Relaxed surfaces of AlCScO (P3m1)

Miller indices refer to the conventional cell with roughly a = 3.2 Å, c = 5.1 Å. A slab's termination, or an adsorbate's site, needn't be the most stable one. Unless it was free, the lattice is the bulk crystal's, which may come from another functional.

A (11-20) slab (7 Al, 7 C, 7 O and 7 Sc atoms), relaxed in r2SCAN+rVV10:
28
Lattice="5.119 0 0 0 5.5908 0 0 0 24.5836" pbc="T T F"
C 0.839 1.912 7.51
O 3.356 5.381 7.508
Sc 2.188 3.652 7.562
Al 5.019 0.248 7.664
Sc 2.24 0.898 8.966
C 0.826 4.66 9.02
O 3.297 2.798 9.07
Al 5.106 2.805 9.056
Al 0.005 0.025 10.687
C 0.807 1.876 10.686
Sc 2.206 3.715 10.702
O 3.334 5.577 10.683
Sc 2.209 0.933 12.292
Al 0.002 2.786 12.292
O 3.322 2.801 12.292
C 0.824 4.657 12.292
Al 0.005 0.025 13.897
C 0.807 1.876 13.898
Sc 2.206 3.715 13.881
O 3.334 5.577 13.901
O 3.297 2.798 15.514
Al 5.106 2.805 15.527
Sc 2.24 0.898 15.618
C 0.826 4.66 15.564
Al 5.019 0.248 16.92
Sc 2.188 3.652 17.022
C 0.839 1.912 17.073
O 3.356 5.381 17.075

A (11-20) slab (11 Al, 11 C, 11 O and 11 Sc atoms), relaxed in r2SCAN+rVV10 with the first 12 atoms held:
44
Lattice="5.119 0 0 0 5.5908 0 0 0 31.0393" pbc="T T F"
O 3.32 0 13.906
Al 5.115 0 13.906
C 0.814 1.864 13.906
Sc 2.202 3.727 13.906
Sc 2.202 0.932 15.52
O 3.32 2.795 15.52
Al 5.115 2.795 15.52
C 0.814 4.659 15.52
O 3.32 0 17.134
Al 5.115 0 17.134
C 0.814 1.864 17.134
Sc 2.202 3.727 17.134
C 0.833 1.903 7.513
O 3.35 5.376 7.503
Sc 2.18 3.643 7.563
Al 5.013 0.239 7.663
Sc 2.237 0.89 8.959
C 0.819 4.653 9.015
O 3.291 2.791 9.068
Al 5.1 2.799 9.058
Al 0.001 0.015 10.683
C 0.802 1.868 10.69
Sc 2.201 3.709 10.709
O 3.33 5.572 10.678
Sc 2.204 0.93 12.268
O 3.318 2.795 12.288
Al 5.116 2.786 12.297
C 0.816 4.654 12.281
Al 5.116 2.786 18.743
Sc 2.204 0.93 18.772
O 3.318 2.795 18.751
C 0.816 4.654 18.759
C 0.802 1.868 20.349
Sc 2.201 3.709 20.33
Al 0.001 0.015 20.357
O 3.33 5.572 20.362
O 3.291 2.791 21.972
Al 5.1 2.799 21.981
C 0.819 4.653 22.024
Sc 2.237 0.89 22.081
Al 5.013 0.239 23.376
C 0.833 1.903 23.526
Sc 2.18 3.643 23.476
O 3.35 5.376 23.537
